Relaxed point defects in YWN3 (C2/c)

Each is one defect in a periodic cell, named by the atoms that it adds and removes. Nearby atoms may have rearranged, and its site needn't be the most stable one. Unless it was free, the lattice is the bulk crystal's, which may come from another functional.

Sb in place of one W atom (N36SbW11Y12, charge +1, atomic moments summing to 1.4 μB), loosely relaxed in r2SCAN:
60
Lattice="0 -9.4843 0 -8.7443 0 -5.8033 7.7507 -4.7421 -5.823" pbc="T T T"
N -0.092 -5.698 -10.75
N 0.485 -11.993 -10.508
Y -1.571 -7.457 -10.157
Y -1.561 -13.332 -10.119
Sb 1.068 -9.933 -10.05
N -3.227 -11.892 -9.571
N -2.993 -5.687 -9.589
N -0.558 -9.343 -9.018
N -3.814 -9.403 -8.448
N 1.676 -4.851 -8.379
N 4.36 -11.802 -8.011
N 4.254 -8.417 -7.842
N -0.988 -6.902 -7.754
N -1.243 -3.627 -7.815
W 5.125 -13.297 -7.355
W -0.393 -8.523 -7.317
W -5.893 -3.837 -7.323
Y -2.781 -11.331 -7.227
Y 2.786 -6.663 -7.244
Y -2.717 -5.509 -7.236
W 0.487 -3.882 -7.19
Y 2.871 -10.296 -7.122
W -5.011 -8.668 -7.144
N 1.213 -11.78 -6.774
N 1.362 -8.434 -6.709
N -4.258 -7.115 -6.682
N -4.169 -3.662 -6.643
N -7.132 -4.694 -6.117
N 3.915 -4.632 -6.101
N -1.631 -9.32 -6.027
N -4.734 -9.806 -5.632
N 6.068 -9.486 -5.547
N 0.545 -4.704 -5.49
N -2.005 -2.442 -4.966
N 3.136 -10.498 -4.917
N 3.389 -7.138 -4.936
N -2.436 -5.717 -4.863
N -6.119 -7.806 -4.68
Y -3.613 -7.767 -4.493
W -1.419 -10.316 -4.437
W 4.019 -5.537 -4.446
Y -3.666 -3.725 -4.351
Y 1.686 -2.796 -4.357
W 4.873 -10.31 -4.277
Y 1.704 -8.558 -4.315
W -0.68 -5.541 -4.261
W -6.103 -0.88 -4.296
N 0.305 -10.452 -3.812
N -0.006 -7.128 -3.766
N -5.582 -2.539 -3.824
N 2.793 -4.736 -3.187
N -2.616 -9.561 -3.132
N -0.555 -4.64 -2.615
N 1.989 -8.396 -1.97
N 2.203 -2.243 -2.024
Y 0.569 -6.578 -1.485
Y 0.546 -0.786 -1.455
W -1.764 -3.813 -1.351
N -1.148 -2.212 -0.855
N -0.92 -8.262 -0.834

Sb in place of one W atom (N36SbW11Y12, charge +3), loosely relaxed in r2SCAN:
60
Lattice="0 -9.4843 0 -8.7443 0 -5.8033 7.7507 -4.7421 -5.823" pbc="T T T"
N -0.159 -5.717 -10.722
N 0.528 -12.226 -10.423
Y -1.699 -7.514 -10.121
Y -1.759 -3.949 -10.148
Sb 1.249 -9.395 -9.948
N -3.289 -11.899 -9.567
N -3.074 -5.727 -9.558
N -0.524 -9.316 -8.998
N -3.794 -9.376 -8.441
N 1.677 -4.926 -8.44
N 4.258 -8.43 -7.872
N -1.223 -3.661 -7.902
N -1 -6.879 -7.741
W 5.133 -13.331 -7.36
Y -2.68 -11.378 -7.293
W -0.411 -8.491 -7.281
W -5.881 -3.837 -7.306
Y 2.894 -10.336 -7.158
W -5.031 -8.646 -7.156
Y 2.841 -6.687 -7.229
Y -2.756 -5.514 -7.24
W 0.495 -3.928 -7.226
N 1.233 -11.834 -6.838
N 1.359 -8.427 -6.732
N -4.141 -3.644 -6.652
N -4.338 -7.092 -6.599
N -7.09 -4.702 -6.052
N 3.926 -4.607 -6.066
N -1.66 -9.246 -5.951
N 6.048 -9.509 -5.558
N -4.94 -9.645 -5.528
N 0.592 -4.724 -5.525
N -1.894 -2.461 -5.063
N 3.356 -7.136 -4.964
N 3.122 -10.478 -4.93
N -2.39 -5.692 -4.91
Y -3.356 -7.796 -4.562
W -1.379 -10.346 -4.433
N -6.105 -7.503 -4.42
W 3.951 -5.542 -4.424
Y -3.514 -3.718 -4.379
Y 1.707 -2.8 -4.369
W 4.845 -10.303 -4.278
Y 1.689 -8.567 -4.337
W -0.644 -5.52 -4.293
W -6.191 -0.992 -4.303
N -5.664 -2.72 -3.937
N 0.341 -10.459 -3.814
N -0.032 -7.121 -3.773
N 2.735 -4.761 -3.152
N -2.575 -9.662 -3.103
N -0.557 -4.609 -2.648
N -3.371 -7.121 -2.255
N 1.984 -8.356 -1.961
N 2.222 -2.24 -1.999
Y 0.529 -6.528 -1.542
Y 0.54 -0.797 -1.464
W -1.766 -3.818 -1.357
N -0.911 -8.263 -0.837
N -1.173 -2.219 -0.833

Sb in place of one W atom (N36SbW11Y12, atomic moments summing to 0.7 μB), loosely relaxed in r2SCAN:
60
Lattice="0 -9.4843 0 -8.7443 0 -5.8033 7.7507 -4.7421 -5.823" pbc="T T T"
N -0.089 -5.718 -10.761
N 0.581 -12.145 -10.287
Y -1.52 -13.309 -10.095
Sb 1.074 -10.13 -10.055
Y -1.565 -7.465 -10.15
N -3.222 -11.871 -9.564
N -2.981 -5.68 -9.606
N -0.515 -9.337 -9.043
N -3.798 -9.353 -8.496
N 1.555 -4.838 -8.31
N 4.375 -11.787 -7.995
N 4.25 -8.436 -7.827
N -1.027 -6.921 -7.769
N -1.314 -3.604 -7.768
W 5.129 -13.29 -7.359
W -0.389 -8.532 -7.346
Y 2.76 -6.625 -7.297
W -5.919 -3.892 -7.319
Y -2.863 -11.297 -7.2
W -5.002 -8.646 -7.184
Y -2.733 -5.493 -7.244
W 0.429 -3.828 -7.161
Y 2.856 -10.289 -7.138
N 1.174 -11.724 -6.752
N 1.361 -8.407 -6.723
N -4.272 -7.089 -6.692
N -4.209 -3.672 -6.631
N -1.624 -9.344 -6.056
N -7.113 -4.826 -6.131
N 3.905 -4.643 -6.127
N -4.688 -9.826 -5.746
N 6.099 -9.493 -5.557
N 0.537 -4.658 -5.457
N 3.142 -10.491 -4.928
N 3.411 -7.155 -4.938
N -2.434 -5.696 -4.879
N -2.037 -2.435 -4.942
W -1.418 -10.313 -4.451
N -5.974 -7.985 -4.534
Y -3.603 -7.741 -4.522
W 4.033 -5.547 -4.468
Y 1.698 -2.788 -4.355
W 4.885 -10.296 -4.299
Y 1.702 -8.554 -4.339
W -0.687 -5.524 -4.267
Y -3.717 -3.71 -4.338
W -6.116 -0.725 -4.31
N 0.307 -10.452 -3.818
N -0.005 -7.121 -3.79
N -5.415 -2.323 -3.789
N 2.812 -4.749 -3.206
N -2.6 -9.532 -3.148
N -0.557 -4.646 -2.611
N 1.972 -8.409 -1.984
N 2.147 -2.306 -2.013
Y 0.548 -6.609 -1.526
Y 0.546 -0.793 -1.456
W -1.767 -3.816 -1.355
N -1.159 -2.208 -0.864
N -0.921 -8.259 -0.817

Sb in place of one W atom (N36SbW11Y12, charge +2, atomic moments summing to 0.7 μB), loosely relaxed in r2SCAN:
60
Lattice="0 -9.4843 0 -8.7443 0 -5.8033 7.7507 -4.7421 -5.823" pbc="T T T"
N -0.136 -5.692 -10.748
N 0.574 -11.971 -10.303
Y -1.633 -13.367 -10.121
Y -1.638 -7.475 -10.138
Sb 1.17 -9.603 -9.988
N -3.251 -11.89 -9.574
N -3.027 -5.691 -9.577
N -0.567 -9.309 -8.988
N -3.782 -9.368 -8.467
N 1.682 -4.943 -8.417
N 4.391 -11.825 -8.032
N 4.252 -8.414 -7.87
N -1.226 -3.646 -7.847
N -0.993 -6.865 -7.744
W 5.143 -13.308 -7.346
Y -2.74 -11.349 -7.261
W -0.418 -8.487 -7.288
W -5.891 -3.833 -7.32
Y 2.879 -10.321 -7.151
W -5.017 -8.681 -7.168
Y 2.818 -6.683 -7.22
Y -2.751 -5.524 -7.237
W 0.503 -3.928 -7.218
N 1.246 -11.837 -6.811
N 1.355 -8.433 -6.721
N -4.156 -3.657 -6.657
N -4.324 -7.126 -6.614
N -7.118 -4.701 -6.097
N 3.919 -4.602 -6.078
N -1.671 -9.254 -5.974
N -4.838 -9.79 -5.627
N 6.063 -9.497 -5.571
N 0.571 -4.726 -5.515
N 3.377 -7.129 -4.954
N -1.964 -2.444 -5.019
N 3.136 -10.484 -4.933
N -2.419 -5.709 -4.888
Y -3.502 -7.789 -4.514
W -1.404 -10.325 -4.434
N -6.1 -7.746 -4.404
W 3.99 -5.529 -4.438
Y -3.598 -3.73 -4.375
Y 1.699 -2.802 -4.378
W 4.87 -10.301 -4.29
Y 1.701 -8.565 -4.335
W -0.665 -5.534 -4.285
W -6.159 -0.973 -4.325
N -5.716 -2.707 -3.956
N 0.324 -10.455 -3.83
N -0.011 -7.123 -3.771
N 2.762 -4.751 -3.17
N -2.589 -9.613 -3.102
N -0.556 -4.616 -2.647
N 1.988 -8.387 -1.972
N 2.211 -2.239 -2.028
Y 0.543 -10.273 -1.471
Y 0.552 -6.547 -1.541
W -1.766 -3.809 -1.367
N -1.163 -2.21 -0.853
N -0.896 -8.251 -0.827

Sb in place of one W atom (N96SbW31Y32, charge -1), relaxed in r2SCAN:
160
Lattice="8.7443 -9.4843 5.8033 -8.7443 -9.4843 -5.8033 13.249 0 -5.8296" pbc="T T T"
N 5.381 -10.549 -10.746
Y 3.956 -8.62 -10.208
N 2.492 -10.541 -9.61
N -0.436 -9.474 -9.044
N 7.195 -9.488 -8.397
N 9.75 -13.179 -7.844
N 4.498 -11.765 -7.827
N 4.258 -8.433 -7.836
N 10.048 -7.021 -7.821
N 9.772 -3.678 -7.822
W 5.155 -13.36 -7.37
W -0.344 -8.613 -7.368
W 10.676 -8.628 -7.376
Y 8.322 -15.067 -7.277
Y 8.317 -11.421 -7.282
Y 2.819 -10.313 -7.281
Y 2.827 -6.676 -7.277
Y 8.362 -5.588 -7.258
W 5.981 -8.615 -7.177
N 6.88 -13.178 -6.713
N 1.139 -11.759 -6.712
N 1.382 -8.43 -6.712
N 6.647 -7.021 -6.719
N 6.889 -3.703 -6.724
N 3.942 -14.222 -6.139
N -1.551 -9.484 -6.138
N 9.45 -9.484 -6.15
N 3.944 -4.743 -6.143
N 11.548 -14.217 -5.506
N -4.924 -9.489 -5.488
N 6.068 -9.472 -5.498
N 11.568 -4.74 -5.496
N 14.347 -16.828 -5.083
N 8.618 -15.263 -4.933
N -2.121 -11.938 -4.923
N 8.868 -11.937 -4.932
N 3.134 -10.515 -4.938
N 14.136 -10.518 -4.939
N 3.375 -7.198 -4.929
N 14.374 -7.196 -4.934
N 8.632 -5.785 -4.902
N 8.862 -2.463 -4.925
Sb 15.067 -15.171 -4.456
W 4.019 -15.08 -4.458
W -1.462 -10.343 -4.461
W 9.532 -10.344 -4.474
W 4.03 -5.601 -4.47
W 15.026 -5.598 -4.479
W 9.52 -0.866 -4.469
Y 7.181 -17.014 -4.363
Y 7.187 -13.379 -4.366
Y 1.708 -12.28 -4.362
Y 12.712 -12.289 -4.379
Y 1.694 -8.639 -4.369
Y 12.696 -8.646 -4.374
Y -3.785 -7.524 -4.358
Y 7.186 -7.538 -4.369
Y 7.186 -3.898 -4.372
Y 12.687 -2.793 -4.37
W 10.344 -15.08 -4.271
W -6.151 -10.334 -4.254
W 4.855 -10.338 -4.27
W -0.63 -5.598 -4.259
W 10.359 -5.602 -4.258
N 10.997 -16.674 -3.812
N 5.746 -15.258 -3.798
N -5.48 -11.926 -3.798
N 5.507 -11.935 -3.809
N 0.262 -10.523 -3.807
N 11.254 -10.525 -3.813
N 0.021 -7.197 -3.799
N 11.019 -7.198 -3.806
N 5.754 -5.78 -3.807
N 5.508 -2.453 -3.808
N 13.795 -14.169 -3.252
N 2.806 -14.223 -3.238
N -2.67 -9.485 -3.225
N 8.317 -9.474 -3.248
N 2.816 -4.738 -3.238
N 13.814 -4.735 -3.245
N -0.578 -14.227 -2.597
N 10.431 -14.223 -2.591
N 4.943 -9.478 -2.594
N 15.938 -9.468 -2.599
N -0.545 -4.741 -2.58
N 10.451 -4.741 -2.583
N 18.728 -7.032 -2.05
N 7.736 -16.504 -2.02
N 7.493 -13.178 -2.022
N 2.258 -11.747 -2.045
N 13.252 -11.743 -2.02
N 2.005 -8.435 -2.026
N 13 -8.437 -2.031
N 7.74 -7.025 -2.023
N 7.503 -3.693 -2.028
N 2.251 -2.286 -2.021
W 13.905 -13.347 -1.572
W 8.401 -8.621 -1.569
W 19.376 -8.638 -1.598
W 2.905 -3.881 -1.561
Y 6.047 -15.06 -1.453
W 2.881 -13.359 -1.544
Y 6.038 -11.435 -1.455
Y 17.057 -11.424 -1.471
Y 0.581 -10.341 -1.458
Y 11.564 -10.326 -1.472
Y 0.567 -6.688 -1.453
Y 11.568 -6.683 -1.46
Y 6.066 -5.575 -1.464
Y 6.065 -1.937 -1.462
W 3.723 -18.107 -1.356
Y 0.573 -16.186 -1.438
W -1.773 -13.36 -1.354
W 9.219 -13.357 -1.364
W 3.727 -8.611 -1.366
W 14.722 -8.613 -1.367
W 9.228 -3.871 -1.363
W -1.757 -3.877 -1.344
N 4.378 -16.509 -0.895
N 4.613 -13.196 -0.873
N -1.116 -11.764 -0.899
N 9.881 -11.763 -0.908
N -0.852 -8.452 -0.883
N 10.125 -8.439 -0.911
N 4.379 -7.013 -0.911
N 15.373 -7.015 -0.91
N 4.629 -3.694 -0.9
N -1.1 -2.285 -0.883
N 1.641 -14.165 -0.355
N 7.186 -9.488 -0.343
N 18.175 -9.497 -0.346
N 1.691 -4.744 -0.328
N 9.323 -14.214 0.312
N 3.816 -9.466 0.311
N 14.809 -9.472 0.31
N 9.311 -4.734 0.309
N 6.4 -15.263 0.877
N 6.634 -11.943 0.877
N 11.874 -10.521 0.875
N 12.114 -7.195 0.876
N 6.367 -5.778 0.872
W 7.277 -10.345 1.336
Y 10.438 -12.275 1.44
Y 10.432 -8.638 1.435
Y 4.937 -7.53 1.439
Y 4.941 -3.89 1.447
Y 4.942 -13.38 1.471
W 13.596 -10.34 1.539
W 8.093 -5.605 1.536
W 2.609 -10.327 1.552
N 3.273 -11.914 2.02
N 8.999 -10.526 2.003
N 8.741 -7.205 1.98
N 3.5 -5.774 2.01
N 3.628 -15.242 2.088
N 6.037 -9.492 2.551
N 13.689 -9.484 3.216
N 10.758 -8.464 3.753
Y 9.316 -10.324 4.348
N 7.847 -8.478 4.865

Sr in place of one Y atom (N36SrW12Y11, charge +1), loosely relaxed in r2SCAN:
60
Lattice="0 -9.4843 0 -8.7443 0 -5.8033 7.7507 -4.7421 -5.823" pbc="T T T"
N -0.052 -5.559 -10.868
N 0.225 -11.953 -10.777
W 0.797 -10.343 -10.276
Y -1.592 -13.239 -10.178
Sr -1.374 -7.531 -10.143
N -3.013 -5.613 -9.638
N -3.417 -12.014 -9.465
N -0.261 -9.606 -8.846
N -3.724 -9.411 -8.528
N 1.718 -4.581 -8.476
N 4.191 -8.503 -7.852
N 4.649 -11.401 -7.826
N -1.252 -3.639 -7.835
N -0.933 -6.964 -7.713
W 5.154 -13.166 -7.381
Y 2.5 -10.277 -7.364
W -5.873 -3.831 -7.354
W -4.91 -8.597 -7.259
W -0.346 -8.573 -7.264
Y 2.766 -6.6 -7.288
Y -2.676 -5.51 -7.321
Y -2.74 -11.347 -7.245
W 0.466 -3.837 -7.195
N -4.292 -7.002 -6.739
N -4.15 -3.659 -6.701
N 1.023 -11.725 -6.624
N 1.394 -8.368 -6.643
N 3.952 -4.538 -6.179
N -1.623 -9.374 -6.056
N -7.093 -4.665 -6.098
N 6.353 -10.585 -5.799
N -4.828 -9.501 -5.601
N 5.993 -9.061 -5.647
N 0.624 -4.759 -5.551
N 3.163 -10.483 -5.027
N 3.419 -7.051 -5.009
N -2.346 -5.721 -4.951
N -2.175 -2.356 -4.875
Y -3.795 -7.475 -4.489
W 4.033 -5.452 -4.492
W 4.893 -10.416 -4.371
W -1.494 -10.26 -4.412
Y 1.807 -8.536 -4.387
Y -3.877 -3.801 -4.415
Y 1.698 -2.731 -4.369
W -0.613 -5.575 -4.326
W -6.114 -0.733 -4.324
N -5.205 -5.756 -3.855
N 0.244 -10.456 -3.773
N 0.042 -7.155 -3.818
N -5.55 -2.362 -3.801
N -2.713 -9.339 -3.18
N 2.769 -4.723 -3.21
N -0.619 -4.68 -2.623
N 2.076 -8.395 -2.052
N 2.23 -2.235 -2.036
W -2.19 -4.894 -1.605
Y 0.741 -10.12 -1.519
Y 0.618 -6.587 -1.435
N -0.891 -8.46 -0.95

Sr in place of one Y atom (N36SrW12Y11, charge +3), loosely relaxed in r2SCAN:
60
Lattice="0 -9.4843 0 -8.7443 0 -5.8033 7.7507 -4.7421 -5.823" pbc="T T T"
N 0.07 -11.825 -10.873
N -0.069 -5.582 -10.86
Y -1.522 -13.328 -10.22
W 0.715 -10.291 -10.222
Sr -1.412 -7.535 -10.103
N -3.273 -11.941 -9.684
N -3.012 -5.645 -9.586
N 2.131 -7.091 -9.526
N -0.425 -9.585 -8.833
N 1.777 -4.449 -8.546
N -3.708 -9.457 -8.438
N 4.221 -8.515 -8.004
N -1.239 -3.705 -7.879
N 4.583 -11.463 -7.739
N -0.948 -6.952 -7.61
Y -2.697 -5.504 -7.364
W -5.836 -3.823 -7.383
W 5.169 -13.195 -7.311
Y 2.519 -10.37 -7.26
Y 2.753 -6.59 -7.267
Y -2.525 -11.342 -7.244
W -4.868 -8.59 -7.16
W -0.339 -8.577 -7.226
W 0.484 -3.859 -7.238
N -4.09 -3.622 -6.801
N 1.43 -8.42 -6.658
N 0.93 -11.747 -6.58
N -4.244 -7.007 -6.587
N 6.358 -8.701 -6.379
N 3.989 -4.644 -6.127
N -1.576 -9.395 -6.009
N -6.973 -4.558 -6.01
N 5.749 -9.684 -5.927
N 0.687 -4.895 -5.676
N -4.839 -9.526 -5.545
N 3.52 -7.205 -5.001
N 3.05 -10.592 -4.879
N -2.252 -2.353 -4.877
W 4.034 -5.567 -4.458
Y -4.055 -3.758 -4.513
W -1.545 -10.278 -4.359
Y 1.795 -8.617 -4.388
W -0.482 -5.683 -4.352
Y -3.898 -7.507 -4.286
N -2.39 -5.58 -4.3
Y 1.496 -2.849 -4.307
W -6.133 -0.735 -4.301
W 4.759 -10.378 -4.246
N 0.073 -7.283 -3.821
N -5.328 -5.79 -3.752
N 0.173 -10.522 -3.707
N 2.765 -4.874 -3.153
N -2.742 -9.348 -3.12
N -0.259 -4.752 -2.763
W -2.214 -4.956 -2.205
N 2.249 -2.25 -2.099
N 2.161 -8.415 -2.049
Y 0.899 -6.58 -1.559
Y 0.758 -10.141 -1.521
N -0.85 -8.4 -0.966

Sr in place of one Y atom (N36SrW12Y11, atomic moments summing to 0.8 μB), loosely relaxed in r2SCAN:
60
Lattice="0 -9.4843 0 -8.7443 0 -5.8033 7.7507 -4.7421 -5.823" pbc="T T T"
N -0.05 -5.556 -10.871
N 0.235 -11.961 -10.771
W 0.802 -10.349 -10.273
Y -1.597 -13.231 -10.184
Sr -1.364 -7.522 -10.138
N -3.004 -5.604 -9.644
N -3.407 -12.001 -9.464
N -0.281 -9.605 -8.867
N -3.733 -9.41 -8.524
N 1.715 -4.596 -8.469
N 4.184 -8.468 -7.864
N -1.249 -3.629 -7.832
N -0.939 -6.976 -7.707
W 5.157 -13.176 -7.395
W -5.879 -3.829 -7.352
Y -2.75 -11.347 -7.251
Y 2.575 -10.283 -7.343
W -4.916 -8.593 -7.257
W -0.341 -8.588 -7.273
Y 2.777 -6.615 -7.288
Y -2.677 -5.503 -7.327
W 0.472 -3.836 -7.19
N -4.29 -7 -6.744
N -4.154 -3.661 -6.701
N 1.052 -11.728 -6.634
N 1.397 -8.387 -6.649
N 3.946 -4.538 -6.169
N -1.623 -9.383 -6.072
N -7.098 -4.674 -6.098
N 6.375 -10.574 -5.794
N -4.829 -9.496 -5.6
N 5.994 -9.057 -5.611
N 0.611 -4.765 -5.55
N 3.145 -10.489 -4.987
N 3.398 -7.06 -5.007
N -2.359 -5.707 -4.969
N -2.186 -2.357 -4.887
Y -3.773 -7.465 -4.492
W 4.032 -5.459 -4.499
W 4.891 -10.404 -4.376
W -1.503 -10.263 -4.419
Y 1.792 -8.54 -4.387
Y -3.87 -3.809 -4.405
Y 1.696 -2.744 -4.356
W -0.621 -5.58 -4.318
W -6.114 -0.734 -4.324
N 0.233 -10.47 -3.774
N 0.03 -7.167 -3.812
N -5.202 -5.763 -3.846
N -5.563 -2.371 -3.818
N -2.728 -9.346 -3.205
N 2.773 -4.707 -3.208
N -0.607 -4.663 -2.645
N 2.069 -8.387 -2.049
N -3.044 -6.657 -2.022
N 2.229 -2.222 -2.025
W -2.193 -4.871 -1.583
Y 0.733 -10.111 -1.522
Y 0.579 -6.582 -1.432
N -0.886 -8.47 -0.937

Sr in place of one Y atom (N36SrW12Y11, charge +2, atomic moments summing to 0.7 μB), loosely relaxed in r2SCAN:
60
Lattice="0 -9.4843 0 -8.7443 0 -5.8033 7.7507 -4.7421 -5.823" pbc="T T T"
N -0.07 -5.57 -10.865
N 0.178 -11.923 -10.809
W 0.778 -10.333 -10.264
Y -1.583 -13.282 -10.184
Sr -1.406 -7.528 -10.14
N -3.031 -5.63 -9.625
N -3.425 -12.035 -9.478
N -0.326 -9.603 -8.869
N -3.717 -9.457 -8.476
N 1.732 -4.566 -8.489
N 4.242 -8.479 -7.894
N -1.247 -3.652 -7.852
N 4.676 -11.368 -7.784
N -0.93 -6.971 -7.722
W 5.167 -13.16 -7.358
W -5.87 -3.829 -7.352
Y 2.539 -10.296 -7.335
W -0.341 -8.581 -7.274
Y 2.759 -6.584 -7.29
Y -2.67 -5.512 -7.319
Y -2.681 -11.361 -7.227
W -4.917 -8.601 -7.233
W 0.476 -3.836 -7.217
N 1.408 -8.385 -6.669
N -4.302 -7.003 -6.732
N -4.141 -3.658 -6.714
N 1.025 -11.729 -6.621
N 3.968 -4.543 -6.167
N -7.085 -4.651 -6.087
N -1.603 -9.374 -6.048
N 6.358 -10.427 -5.759
N 5.944 -9.082 -5.693
N -4.848 -9.481 -5.575
N 0.646 -4.799 -5.597
N 3.143 -10.503 -4.963
N 3.418 -7.069 -5.017
N -2.34 -5.719 -4.938
N -2.188 -2.344 -4.879
Y -3.81 -7.468 -4.465
W 4.017 -5.469 -4.481
W -1.504 -10.25 -4.401
Y 1.786 -8.552 -4.4
W -0.594 -5.581 -4.36
Y -3.899 -3.796 -4.436
Y 1.656 -2.749 -4.355
W 4.862 -10.428 -4.295
W -6.127 -0.739 -4.319
N 0.228 -10.46 -3.761
N 0.044 -7.154 -3.814
N -5.228 -5.758 -3.832
N -5.561 -2.361 -3.788
N -2.713 -9.314 -3.162
N 2.744 -4.757 -3.189
N -0.569 -4.626 -2.678
N 2.083 -8.397 -2.067
N 2.229 -2.236 -2.045
W -2.15 -4.881 -1.719
Y 0.738 -10.13 -1.522
Y 0.72 -6.595 -1.479
N -0.878 -8.457 -0.947

Sr in place of one Y atom (N96SrW32Y31, charge -1), relaxed in r2SCAN:
160
Lattice="8.7443 -9.4843 5.8033 -8.7443 -9.4843 -5.8033 13.249 0 -5.8296" pbc="T T T"
N 5.376 -10.516 -10.747
Y 3.941 -8.63 -10.179
N 2.507 -10.516 -9.609
N -0.436 -9.473 -9.041
N 7.195 -9.485 -8.405
N 9.707 -13.206 -7.9
N 4.496 -11.753 -7.828
N 4.258 -8.435 -7.834
N 10.003 -7.016 -7.845
N 9.747 -3.686 -7.842
W 5.154 -13.347 -7.367
W -0.346 -8.61 -7.366
W 10.649 -8.613 -7.383
Y 8.315 -15.07 -7.28
Y 8.341 -11.428 -7.286
Y 2.817 -10.311 -7.267
Y 2.832 -6.666 -7.278
Y 8.313 -5.586 -7.275
W 5.982 -8.625 -7.171
N 6.881 -13.169 -6.715
N 1.137 -11.754 -6.703
N 1.379 -8.426 -6.71
N 6.64 -7.035 -6.704
N 6.921 -3.721 -6.656
N 9.424 -9.46 -6.154
N 3.94 -14.213 -6.135
N -1.558 -9.479 -6.134
N 3.923 -4.746 -6.096
N 11.487 -14.346 -5.632
N -4.932 -9.473 -5.488
N 6.06 -9.483 -5.495
N 11.566 -4.72 -5.512
N 14.177 -10.391 -4.988
N 14.386 -16.704 -4.941
N 8.598 -15.28 -4.932
N -2.136 -11.938 -4.923
N 8.903 -11.939 -4.926
N 3.123 -10.525 -4.923
N 3.373 -7.212 -4.917
N 14.352 -7.163 -4.945
N 8.63 -5.785 -4.925
N 8.881 -2.452 -4.912
W 4.022 -15.072 -4.456
W -1.475 -10.344 -4.459
W 9.508 -10.309 -4.464
W 15.017 -5.58 -4.479
W 9.528 -0.851 -4.468
Y 7.166 -17.017 -4.362
W 15.036 -15.113 -4.447
Y 7.21 -13.363 -4.372
Sr 12.686 -12.37 -4.376
Y 1.685 -12.282 -4.354
Y 1.683 -8.638 -4.362
Y 12.686 -8.636 -4.376
Y -3.789 -7.532 -4.364
Y 7.183 -7.534 -4.364
W 4.019 -5.616 -4.44
Y 12.685 -2.783 -4.376
W 10.337 -15.113 -4.305
W -6.149 -10.335 -4.256
W 4.848 -10.344 -4.264
W -0.643 -5.588 -4.269
W 10.355 -5.58 -4.273
Y 7.206 -3.9 -4.347
N 10.986 -16.704 -3.81
N 5.746 -15.248 -3.798
N -5.501 -11.936 -3.813
N 5.509 -11.937 -3.805
N 0.253 -10.518 -3.813
N 11.195 -10.391 -3.763
N 0.007 -7.185 -3.807
N 11.021 -7.162 -3.806
N 5.752 -5.781 -3.793
N 5.515 -2.453 -3.802
N 2.804 -14.224 -3.217
N -2.689 -9.473 -3.234
N 8.269 -9.462 -3.234
N 2.792 -4.743 -3.224
N 13.804 -4.72 -3.241
N 13.884 -14.347 -3.12
N -0.542 -14.229 -2.629
N 10.448 -14.216 -2.633
N 4.937 -9.48 -2.591
N 15.949 -9.461 -2.597
N -0.559 -4.728 -2.59
N 10.445 -4.717 -2.596
N 7.733 -16.502 -2.018
N 7.51 -13.172 -2.028
N 2.23 -11.769 -2.012
N 1.997 -8.434 -2.023
N 13.001 -8.426 -2.028
N 7.748 -7.009 -2.012
N 18.732 -7.035 -2.048
N 7.501 -3.688 -2.011
N 2.241 -2.27 -2.023
N 13.309 -11.771 -1.888
W 8.4 -8.609 -1.559
W 19.39 -8.626 -1.581
W 2.893 -3.865 -1.561
Y 6.062 -15.044 -1.461
W 2.881 -13.362 -1.537
W 13.931 -13.386 -1.495
Y 6.062 -11.42 -1.461
Y 17.033 -11.429 -1.467
Y 0.541 -10.326 -1.451
Y 11.582 -10.326 -1.471
Y 0.563 -6.674 -1.457
Y 11.562 -6.674 -1.465
Y 6.062 -5.574 -1.461
Y 6.062 -1.931 -1.461
W 3.725 -18.094 -1.36
Y 0.548 -16.15 -1.447
W -1.808 -13.385 -1.428
W 9.242 -13.362 -1.386
W 3.723 -8.609 -1.364
W 14.723 -8.613 -1.369
W -1.775 -3.863 -1.359
W 9.23 -3.866 -1.362
N -1.187 -11.77 -1.035
N 4.39 -16.502 -0.905
N 4.614 -13.171 -0.895
N 9.893 -11.769 -0.91
N -0.878 -8.425 -0.895
N 10.127 -8.433 -0.901
N 4.374 -7.008 -0.91
N 15.369 -7.016 -0.908
N 4.622 -3.687 -0.913
N -1.118 -2.269 -0.897
N 1.678 -14.217 -0.289
N 7.188 -9.48 -0.33
N 18.179 -9.486 -0.346
N 1.68 -4.718 -0.325
N 9.318 -14.223 0.294
N 3.852 -9.462 0.312
N 14.81 -9.473 0.311
N 9.329 -4.743 0.301
N 6.377 -15.249 0.877
N 6.615 -11.938 0.883
N 11.87 -10.519 0.892
N 12.116 -7.186 0.886
N 6.371 -5.781 0.872
W 7.275 -10.344 1.343
Y 4.913 -13.363 1.45
Y 10.436 -12.282 1.433
Y 10.44 -8.638 1.439
Y 4.938 -7.534 1.442
Y 4.917 -3.9 1.424
W 2.615 -10.309 1.543
W 13.598 -10.344 1.538
W 8.104 -5.616 1.518
N 3.526 -15.279 2.011
N 3.221 -11.939 2.004
N 9 -10.525 2.002
N 8.75 -7.212 1.996
N 3.492 -5.784 2.004
N 6.061 -9.483 2.572
N 13.683 -9.479 3.213
N 10.744 -8.426 3.787
Y 9.306 -10.311 4.345
N 7.865 -8.434 4.911
